Relaxed crystal structures

YAuTl (P-62m), relaxed in r2SCAN:
{"group": "P-62m", "cell": {"a": 7.878, "c": 3.91}, "sites": [["Y", "3f", 0.3983, 0, 0], ["Au", "1a", 0, 0, 0], ["Au", "2d", "1/3", "2/3", 0.5], ["Tl", "3g", 0.7313, 0, 0.5]]}

Y6CoTe2 (Amm2), no spin, relaxed in r2SCAN:
{"group": "Amm2", "cell": {"a": 3.972, "b": 14.638, "c": 8.278}, "sites": [["Y", "2a", 0, 0, 0], ["Y", "2b", 0.5, 0, 0.3762], ["Y", "4d", 0, 0.2012, 0.4066], ["Y", "4e", 0.5, 0.1195, 0.7204], ["Co", "2a", 0, 0, 0.647], ["Te", "4e", 0.5, 0.1655, 0.1072]]}

Y3Au2HgIn3 (P-62m), relaxed in r2SCAN:
{"group": "P-62m", "cell": {"a": 7.662, "c": 4.152}, "sites": [["Y", "3f", 0.4092, 0, 0], ["Hg", "1a", 0, 0, 0], ["Au", "2d", "1/3", "2/3", 0.5], ["In", "3g", 0.736, 0, 0.5]]}

Y3Pt2HgIn3 (P-62m), relaxed in r2SCAN:
{"group": "P-62m", "cell": {"a": 7.796, "c": 3.853}, "sites": [["Y", "3f", 0.4051, 0, 0], ["Hg", "1a", 0, 0, 0], ["Pt", "2d", "1/3", "2/3", 0.5], ["In", "3g", 0.7229, 0, 0.5]]}

Y3Pt2AgIn3 (P-62m), relaxed in r2SCAN:
{"group": "P-62m", "cell": {"a": 7.788, "c": 3.773}, "sites": [["Y", "3f", 0.4104, 0, 0], ["Ag", "1a", 0, 0, 0], ["Pt", "2d", "1/3", "2/3", 0.5], ["In", "3g", 0.7324, 0, 0.5]]}
